Relaxed structures from a DFT study of a free-standing (112) film of 6 cation layers cut from anatase (I41/amd) TiO2; with 1 × (O replaced by NH) on each face per 29 Å² cell

They can include metastable forms, forms that only their symmetry keeps from distorting, and reference structures, such as a clean host or a free molecule. Many lattices were held, and may come from another functional. Learned potentials proposed many of the starting structures, and made any amorphous part.

A film (2 H, 2 N, 22 O and 12 Ti atoms), relaxed in r2SCAN+rVV10:
38
Lattice="5.3382 0 0 0 5.4615 0 0 0 29.4" pbc="T T F"
H 3.041 2.628 6.989
O 1.408 0.21 7.935
N 2.605 2.938 7.851
Ti 1.532 1.681 8.933
Ti 2.476 4.448 8.952
O 2.737 0.83 9.938
O 1.333 3.571 9.952
O 5.331 1.517 10.184
O 4.05 4.236 10.186
Ti 4.104 0.442 11.221
Ti 5.261 3.175 11.223
O 4.005 2.18 12.192
O 0.042 4.912 12.184
O 2.717 0.1 12.578
O 1.328 2.831 12.579
Ti 2.631 1.82 13.543
Ti 1.406 4.549 13.539
O 1.35 0.813 14.514
O 2.691 3.545 14.517
O 4.019 1.503 14.885
O 0.022 4.233 14.881
Ti 5.301 0.496 15.856
Ti 4.075 3.229 15.859
O 0.048 2.216 16.82
O 3.998 4.947 16.819
O 1.336 0.136 17.206
O 2.712 2.866 17.214
Ti 1.435 1.875 18.177
Ti 2.593 4.603 18.176
O 2.662 0.8 19.214
O 1.382 3.542 19.212
O 4.003 4.208 19.446
O 0.069 1.487 19.46
Ti 5.146 3.33 20.447
Ti 4.203 0.636 20.465
O 4.078 2.107 21.464
N 5.275 4.839 21.548
H 0.37 5.149 22.411
